Relaxed structures from a DFT study of an O vacancy holding one H in amorphous Ga2O3

They can include metastable forms and reference structures, such as a clean host or a free molecule. Learned potentials proposed many of the starting structures, and made any amorphous part.

A periodic cell (Ga72HO107, charge +1), relaxed in r2SCAN:
180
Lattice="12.7443 0 0 0 12.7443 0 0 0 12.7443" pbc="T T T"
O 3.389 11.106 0.218
Ga 7.804 12.135 0.175
O 8.781 10.563 0.441
O 4.212 3.774 0.454
O 10.878 3.944 0.622
Ga 1.621 10.733 0.618
O 0.858 12.426 0.592
O 1.631 5.198 0.736
O 6.138 11.335 0.672
O 7.777 5.38 0.891
O 5.156 6.307 0.872
Ga 8.185 7.145 0.947
Ga 8.755 3.779 1.016
Ga 5.929 4.521 1.039
Ga 11.739 12.364 1.017
Ga 5.941 9.542 1.102
O 1.018 2.627 1.193
O 12.634 7.312 1.172
Ga 2.084 1.111 1.289
O 6.921 2.971 1.349
O 9.695 8.266 1.274
O 8.332 0.519 1.519
Ga 12.007 2.881 1.585
Ga 2.701 3.906 1.601
O 11.169 1.197 1.726
Ga 4.478 11.821 1.657
O 11.333 10.665 1.763
O 7.016 8.31 1.873
Ga 1.445 6.587 2.047
O 3.013 7.645 1.998
Ga 9.576 10.031 2.041
Ga 11.082 7.301 2.16
O 1.407 9.89 2.246
O 5.36 0.506 2.413
Ga 6.96 1.449 2.351
O 4.655 10.099 2.413
O 3.071 2.371 2.479
O 9.286 3.104 2.627
Ga 4.494 6.472 2.639
O 2.839 12.59 2.583
O 10.069 5.96 2.697
O 5.577 4.921 2.93
Ga 3.062 9.255 2.894
Ga 9.609 1.236 3.029
O 2.917 5.294 2.958
O 12.091 3.861 3.199
Ga 12.507 10.228 3.2
O 11.214 8.628 3.438
O 8.295 10.085 3.43
O 0.107 12.106 3.395
Ga 4.195 1.43 3.5
Ga 10.298 4.37 3.483
O 10.092 12.201 3.673
O 5.313 7.675 3.845
Ga 6.994 8.617 3.805
O 7.878 1.182 3.945
O 0.822 6.511 3.898
Ga 1.711 12.727 4.206
O 8.357 7.425 4.303
O 5.618 2.272 4.377
O 10.806 1.888 4.463
Ga 5.614 4.086 4.537
Ga 11.63 0.22 4.6
Ga 12.652 2.848 4.656
O 3.047 9.185 4.681
Ga 2.257 5.398 4.763
Ga 9.968 8.256 4.79
Ga 8.981 11.271 4.772
O 3.121 1.227 4.993
O 1.644 3.647 5.044
O 0.097 9.985 5.008
O 0.505 1.163 5.084
O 9.359 4.565 5.095
Ga 6.779 0.98 5.415
Ga 8.121 5.928 5.436
Ga 12.708 6.923 5.475
Ga 4.502 8.224 5.482
O 2.417 11.637 5.503
O 3.297 6.714 5.641
O 6.345 9.357 5.572
O 9.971 9.91 5.558
O 4.137 4.285 5.734
O 6.562 5.076 5.738
O 10.91 7.019 5.833
O 5.368 12.391 5.808
Ga 1.787 9.94 5.971
O 7.861 12.09 5.951
Ga 3.019 2.812 6.099
O 11.92 3.746 6.126
O 11.127 12.184 6.258
Ga 11.654 10.404 6.406
Ga 3.66 0.003 6.461
Ga 10.127 3.611 6.485
O 1.066 5.776 6.517
Ga 6.456 11.005 6.506
O 0.834 8.186 6.583
O 6.999 2.067 6.905
O 8.393 7.074 6.886
O 5.496 7.306 6.87
Ga 4.957 5.508 7.02
Ga 0.563 4.181 7.244
Ga 2.4 7.275 7.231
O 3.199 9.107 7.167
O 4.042 1.702 7.281
O 9.778 2.046 7.308
Ga 7.028 8.243 7.372
O 0.537 10.593 7.504
Ga 10.804 0.54 7.687
O 2.137 3.349 7.688
Ga 10.078 6.801 7.684
O 11.085 9.138 7.721
O 9.694 4.886 7.804
O 8.042 9.894 7.833
O 2.863 11.976 8.049
O 5.557 10.609 8.109
Ga 8.16 1.385 8.236
Ga 5.513 2.307 8.182
Ga 12.633 8.321 8.236
O 3.395 6.117 8.252
O 12.507 0.792 8.352
O 5.516 4.237 8.372
O 11.824 6.601 8.398
Ga 3.744 10.361 8.435
Ga 0.979 12.078 8.497
O 9.343 0.023 8.743
O 12.518 3.825 8.87
Ga 9.748 9.718 8.921
O 6.387 0.804 8.953
O 1.357 8.053 9.22
O 9.533 7.749 9.262
O 6.641 8.225 9.289
Ga 2.704 2.995 9.401
Ga 8.944 4.317 9.386
Ga 6.965 10.077 9.448
O 8.04 2.736 9.562
O 11.034 11.065 9.63
Ga 11.864 5.333 9.725
Ga 12.583 2.122 9.81
O 7.658 5.544 9.865
O 1.638 1.618 9.974
O 4.342 2.487 10.012
Ga 3.197 6.051 10.046
Ga 6.018 4.722 10.118
O 3.505 9.635 10.123
Ga 7.982 7.316 10.167
Ga 5.648 0.057 10.406
O 8.66 10.099 10.393
O 1.005 11.788 10.355
O 10.925 1.623 10.527
O 2.318 4.498 10.508
O 10.353 4.639 10.497
O 3.92 12.207 10.541
Ga 10.055 12.632 10.562
O 4.941 6.094 10.702
Ga 2.005 8.76 10.751
O 6.148 11.039 10.777
Ga 2.338 0.255 11.033
O 0.058 6.16 11.117
Ga 12.188 10.701 11.081
O 8.371 0.255 11.362
Ga 7.534 2.118 11.354
O 12.647 3.276 11.418
O 2.791 7.239 11.463
Ga 4.45 10.548 11.464
O 6.242 3.642 11.561
O 11.181 8.992 11.559
Ga 10.73 3.181 11.671
O 5.981 1.126 11.891
Ga 4.607 2.468 11.928
Ga 0.987 4.676 11.85
O 8.154 7.837 11.929
Ga 9.358 9.311 11.935
O 0.945 9.701 11.941
O 11.165 11.948 12.037
O 8.933 2.919 12.16
Ga 4.534 7.185 12.178
Ga 11.738 7.287 12.193
O 5.074 8.93 12.339
O 3.074 1.262 12.44
H 10.452 6.463 12.452

A periodic cell (Ga72HO107, charge +1), relaxed in HSE06:
180
Lattice="12.7443 0 0 0 12.7443 0 0 0 12.7443" pbc="T T T"
O 3.398 11.115 0.22
Ga 7.823 12.125 0.19
O 4.217 3.774 0.447
O 8.799 10.551 0.444
O 10.872 3.915 0.628
Ga 1.63 10.748 0.625
O 0.856 12.428 0.619
O 1.633 5.199 0.73
O 6.149 11.329 0.671
O 7.769 5.377 0.903
O 5.143 6.309 0.87
Ga 8.178 7.141 0.934
Ga 8.741 3.77 1.019
Ga 11.74 12.362 1.034
Ga 5.92 4.522 1.055
Ga 5.933 9.541 1.1
O 1.018 2.629 1.193
O 12.626 7.298 1.179
Ga 2.087 1.119 1.278
O 9.692 8.244 1.272
O 6.913 2.975 1.36
O 8.328 0.517 1.529
Ga 12.007 2.868 1.591
Ga 2.702 3.908 1.591
Ga 4.485 11.821 1.657
O 11.177 1.188 1.753
O 11.331 10.671 1.787
O 7.021 8.318 1.862
Ga 1.44 6.58 2.049
O 3 7.645 2.021
Ga 9.59 9.999 2.039
Ga 11.075 7.287 2.167
O 1.416 9.899 2.248
O 5.356 0.505 2.414
Ga 6.955 1.446 2.35
O 4.647 10.1 2.402
O 3.08 2.374 2.46
O 9.279 3.099 2.626
Ga 4.48 6.472 2.633
O 2.838 12.606 2.583
O 10.076 5.946 2.709
O 5.549 4.919 2.931
Ga 3.061 9.258 2.903
Ga 9.602 1.239 3.047
O 2.9 5.294 2.951
O 12.086 3.846 3.202
Ga 12.515 10.223 3.208
O 11.194 8.63 3.427
O 8.322 10.061 3.435
O 0.104 12.087 3.428
Ga 4.186 1.431 3.494
Ga 10.297 4.354 3.482
O 10.086 12.218 3.693
O 5.32 7.672 3.825
Ga 7.008 8.603 3.796
O 7.864 1.193 3.945
O 0.807 6.512 3.899
Ga 1.71 12.729 4.204
O 8.365 7.422 4.315
O 5.606 2.272 4.374
O 10.8 1.897 4.474
Ga 5.61 4.083 4.535
Ga 11.626 0.23 4.604
Ga 12.657 2.856 4.661
O 3.071 9.2 4.69
Ga 2.237 5.407 4.754
Ga 9.972 8.262 4.795
Ga 8.992 11.256 4.774
O 3.118 1.24 4.993
O 0.109 9.943 5.007
O 0.505 1.173 5.058
O 1.649 3.656 5.051
O 9.374 4.562 5.1
Ga 6.771 0.974 5.412
Ga 8.131 5.916 5.433
Ga 12.712 6.936 5.483
Ga 4.513 8.208 5.458
O 2.427 11.645 5.493
O 3.282 6.722 5.616
O 6.345 9.343 5.561
O 9.991 9.911 5.566
O 4.149 4.292 5.743
O 6.571 5.069 5.723
O 10.916 7.037 5.846
O 5.361 12.392 5.804
O 7.841 12.064 5.925
Ga 1.796 9.954 5.979
Ga 3.027 2.824 6.1
O 11.928 3.736 6.136
O 11.142 12.186 6.262
Ga 11.678 10.406 6.408
Ga 3.658 0.014 6.454
Ga 10.136 3.599 6.483
O 1.062 5.778 6.511
Ga 6.435 10.994 6.481
O 0.834 8.18 6.606
O 6.995 2.043 6.909
O 8.388 7.057 6.884
O 5.495 7.296 6.851
Ga 4.975 5.498 7.021
Ga 0.569 4.186 7.244
Ga 2.415 7.284 7.21
O 3.185 9.113 7.175
O 4.045 1.709 7.274
O 9.778 2.04 7.304
Ga 7.03 8.235 7.361
O 0.556 10.633 7.472
Ga 10.804 0.538 7.688
O 2.142 3.356 7.687
Ga 10.07 6.776 7.68
O 11.115 9.167 7.747
O 9.688 4.872 7.801
O 8.044 9.876 7.831
O 2.871 11.981 8.042
O 5.557 10.596 8.091
Ga 8.163 1.388 8.241
Ga 5.51 2.305 8.184
O 3.398 6.136 8.246
Ga 12.62 8.277 8.246
O 12.501 0.792 8.363
O 5.529 4.237 8.371
O 11.81 6.578 8.402
Ga 3.744 10.366 8.431
Ga 0.986 12.09 8.494
O 9.349 0.037 8.75
O 12.526 3.825 8.868
Ga 9.746 9.712 8.917
O 6.389 0.823 8.973
O 9.536 7.743 9.244
O 1.329 8.07 9.249
O 6.645 8.214 9.273
Ga 2.692 3.015 9.405
Ga 8.939 4.319 9.385
Ga 6.96 10.064 9.433
O 8.052 2.735 9.563
Ga 11.864 5.317 9.735
O 11.012 11.068 9.664
Ga 12.579 2.128 9.813
O 7.659 5.547 9.865
O 1.634 1.635 9.973
O 4.329 2.51 10.008
Ga 3.194 6.07 10.037
Ga 6.019 4.729 10.118
O 3.493 9.656 10.123
Ga 7.99 7.319 10.155
O 1.009 11.805 10.35
Ga 5.656 0.052 10.411
O 8.648 10.065 10.384
O 10.934 1.623 10.545
O 2.31 4.523 10.497
O 10.348 4.628 10.491
O 3.926 12.216 10.543
Ga 10.06 12.638 10.572
O 4.934 6.093 10.698
Ga 2 8.778 10.757
O 6.138 11.029 10.755
Ga 2.347 0.269 11.013
O 0.044 6.161 11.12
Ga 12.187 10.714 11.093
Ga 7.532 2.119 11.348
O 8.376 0.246 11.376
O 12.64 3.299 11.409
O 6.242 3.636 11.544
O 2.8 7.259 11.45
Ga 4.448 10.552 11.461
O 11.182 8.992 11.572
Ga 10.723 3.181 11.674
Ga 0.986 4.688 11.846
O 5.98 1.134 11.882
Ga 4.61 2.474 11.917
O 8.165 7.826 11.919
Ga 9.359 9.306 11.929
O 0.949 9.73 11.944
O 11.177 11.959 12.053
O 8.924 2.919 12.162
Ga 4.536 7.187 12.17
Ga 11.734 7.289 12.199
O 5.068 8.931 12.339
O 3.067 1.269 12.428
H 10.449 6.454 12.458
